Relaxed structures from a DFT study of the gas-phase ligand exchange Ti(CH3CH(CH3)O)4 + AlH3 → TiH(CH3CH(CH3)O)3 + AlH2(CH3CH(CH3)O)

They can include metastable forms and fragments. Learned potentials proposed many of the starting structures.

A free molecule (12 C, 28 H, 4 O and 1 Ti atoms, singlet), relaxed in ωB97X-D3(BJ):
45
pbc="F F F"
Ti -0.101 0.342 0.65
C 1.801 -0.859 3.518
H 1.072 -0.512 4.265
H 1.339 -1.677 2.942
H 2.684 -1.254 4.046
C 2.19 0.284 2.586
H 2.63 1.101 3.187
C 3.203 -0.143 1.527
H 4.139 -0.487 1.995
H 3.436 0.698 0.856
H 2.799 -0.967 0.916
O 1.031 0.815 1.968
C -1.461 -2.416 -1.176
H -2.486 -2.065 -0.98
H -1.523 -3.374 -1.718
H -0.954 -1.681 -1.822
C -0.691 -2.579 0.13
H -1.223 -3.306 0.773
C 0.735 -3.07 -0.099
H 0.736 -4.049 -0.604
H 1.265 -3.176 0.86
H 1.282 -2.349 -0.727
O -0.672 -1.35 0.837
C 1.41 2.682 -1.321
H 1.857 2.746 -0.317
H 0.37 3.037 -1.256
H 1.969 3.349 -1.996
C 1.442 1.243 -1.826
H 2.494 0.901 -1.868
C 0.82 1.089 -3.21
H -0.23 1.421 -3.191
H 0.845 0.036 -3.527
H 1.365 1.692 -3.954
O 0.765 0.395 -0.918
C -3.683 0.632 0.955
H -3.369 -0.394 0.709
H -3.596 0.764 2.044
H -4.74 0.756 0.67
C -2.802 1.643 0.228
H -3.128 2.663 0.506
C -2.878 1.503 -1.29
H -2.546 0.499 -1.599
H -3.908 1.654 -1.649
H -2.227 2.246 -1.776
O -1.46 1.516 0.658

A free molecule (9 C, 22 H, 3 O and 1 Ti atoms, singlet), relaxed in ωB97X-D3(BJ):
35
pbc="F F F"
Ti -0.333 0.867 -1.287
C -2.057 -1.836 0.221
H -2.792 -1.026 0.099
H -1.36 -1.549 1.026
H -2.587 -2.75 0.529
C -1.291 -2.066 -1.077
H -2.004 -2.352 -1.871
C -0.231 -3.154 -0.948
H -0.691 -4.118 -0.681
H 0.312 -3.277 -1.898
H 0.496 -2.886 -0.164
O -0.671 -0.864 -1.493
C 2.901 -0.453 -1.939
H 2.814 0.026 -2.926
H 3.905 -0.897 -1.853
H 2.152 -1.259 -1.877
C 2.665 0.568 -0.832
H 3.416 1.374 -0.915
C 2.749 -0.047 0.561
H 3.746 -0.481 0.739
H 1.998 -0.848 0.665
H 2.556 0.714 1.332
O 1.395 1.177 -0.998
C -2.691 1.738 1.922
H -3.61 1.695 1.317
H -2.425 0.711 2.221
H -2.898 2.323 2.832
C -1.556 2.367 1.123
H -1.843 3.397 0.842
C -0.245 2.411 1.9
H -0.354 3.015 2.815
H 0.557 2.845 1.284
H 0.057 1.391 2.19
O -1.381 1.644 -0.083
H -0.701 1.599 -2.777

The products' complex (1 Al, 12 C, 31 H, 4 O and 1 Ti atoms, singlet), relaxed in ωB97X-D3(BJ):
49
pbc="F F F"
Ti -0.355 0.224 -0.511
C 1.354 3.572 -0.436
H 0.757 3.247 0.428
H 2.413 3.343 -0.231
H 1.248 4.662 -0.552
C 0.893 2.853 -1.696
H -0.169 3.083 -1.883
C 1.713 3.225 -2.924
H 2.781 2.995 -2.764
H 1.63 4.304 -3.129
H 1.368 2.671 -3.809
O 0.965 1.436 -1.489
C 1.644 -2.222 0.929
H 0.731 -1.841 1.412
H 1.835 -3.236 1.313
H 2.488 -1.572 1.214
C 1.483 -2.241 -0.586
H 0.6 -2.847 -0.849
C 2.707 -2.792 -1.305
H 3.603 -2.2 -1.054
H 2.562 -2.765 -2.395
H 2.894 -3.834 -1.003
O 1.219 -0.913 -1.054
C -2.16 1.649 2.496
H -2.867 1.491 1.667
H -1.833 2.701 2.475
H -2.684 1.464 3.447
C -0.96 0.723 2.351
H -1.315 -0.325 2.348
C 0.07 0.901 3.459
H 0.926 0.227 3.301
H -0.373 0.679 4.442
H 0.444 1.937 3.467
O -0.331 0.973 1.099
C -2.421 -3.131 0.577
H -1.446 -3.64 0.516
H -3.214 -3.885 0.454
H -2.516 -2.684 1.579
C -2.533 -2.05 -0.493
H -2.429 -2.516 -1.49
C -3.855 -1.294 -0.432
H -3.976 -0.825 0.558
H -3.875 -0.502 -1.195
H -4.703 -1.976 -0.603
O -1.468 -1.137 -0.335
Al 2.366 0.317 -1.772
H 2.665 0.029 -3.311
H -1.478 1.102 -1.423
H 3.602 0.623 -0.806

An intermediate (1 Al, 12 C, 31 H, 4 O and 1 Ti atoms, singlet), relaxed in ωB97X-D3(BJ):
49
pbc="F F F"
Ti 0.029 0.039 -0.084
C 2.728 -0.315 3.276
H 2.327 0.608 3.722
H 2.287 -1.179 3.801
H 3.816 -0.34 3.441
C 2.417 -0.374 1.788
H 2.863 0.495 1.278
C 2.901 -1.652 1.119
H 3.994 -1.746 1.217
H 2.65 -1.643 0.047
H 2.429 -2.53 1.585
O 0.992 -0.255 1.61
C -1.511 -2.791 -2.516
H -2.097 -1.909 -2.814
H -2.146 -3.685 -2.621
H -0.654 -2.887 -3.201
C -1.022 -2.648 -1.08
H -1.892 -2.541 -0.406
C -0.181 -3.828 -0.613
H -0.761 -4.763 -0.666
H 0.142 -3.679 0.429
H 0.713 -3.933 -1.249
O -0.242 -1.464 -0.981
C 1.628 3.074 0.014
H 2.186 2.675 0.876
H 0.564 3.142 0.289
H 2 4.089 -0.195
C 1.801 2.176 -1.209
H 2.875 2.129 -1.469
C 1.019 2.683 -2.415
H -0.055 2.724 -2.174
H 1.16 2.008 -3.273
H 1.355 3.692 -2.704
O 1.4 0.844 -0.916
C -3.424 0.55 -0.933
H -3.145 0.773 -1.975
H -3.191 -0.506 -0.727
H -4.511 0.691 -0.823
C -2.661 1.459 0.022
H -2.912 1.181 1.062
C -2.97 2.935 -0.194
H -2.722 3.231 -1.226
H -4.038 3.139 -0.019
H -2.38 3.556 0.497
O -1.266 1.26 -0.141
Al -0.352 -1.025 2.599
H -1.312 -0.785 1.277
H -0.779 -0.105 3.828
H -0.052 -2.574 2.849

An intermediate (1 Al, 12 C, 31 H, 4 O and 1 Ti atoms, singlet), relaxed in ωB97X-D3(BJ):
49
pbc="F F F"
Ti -0.135 0.062 0.202
C 1.731 0.291 3.717
H 1.053 1.157 3.749
H 1.269 -0.537 4.279
H 2.676 0.566 4.211
C 1.981 -0.129 2.275
H 2.426 0.723 1.728
C 2.901 -1.336 2.148
H 3.891 -1.119 2.581
H 3.035 -1.606 1.088
H 2.469 -2.202 2.674
O 0.73 -0.444 1.673
C -1.428 -1.627 -2.679
H -2.37 -1.062 -2.621
H -1.517 -2.365 -3.492
H -0.615 -0.927 -2.926
C -1.133 -2.323 -1.354
H -1.965 -3.011 -1.114
C 0.172 -3.113 -1.385
H 0.129 -3.909 -2.146
H 0.363 -3.574 -0.405
H 1.011 -2.441 -1.626
O -1.082 -1.374 -0.298
C 1.186 2.167 -2.698
H 0.46 2.763 -2.123
H 0.646 1.627 -3.493
H 1.904 2.856 -3.169
C 1.905 1.182 -1.786
H 2.411 1.742 -0.979
C 2.925 0.32 -2.519
H 2.435 -0.254 -3.322
H 3.4 -0.39 -1.824
H 3.711 0.947 -2.968
O 0.946 0.328 -1.179
C -2.933 -0.007 2.201
H -2.536 -0.972 1.85
H -2.289 0.368 3.01
H -3.944 -0.171 2.606
C -2.98 0.993 1.055
H -3.379 1.953 1.43
C -3.82 0.533 -0.125
H -3.445 -0.429 -0.504
H -4.869 0.406 0.184
H -3.783 1.275 -0.937
O -1.634 1.272 0.61
Al -0.702 2.793 1.064
H -0.841 3.046 2.634
H -1.03 3.98 0.049
H 0.662 1.971 0.65
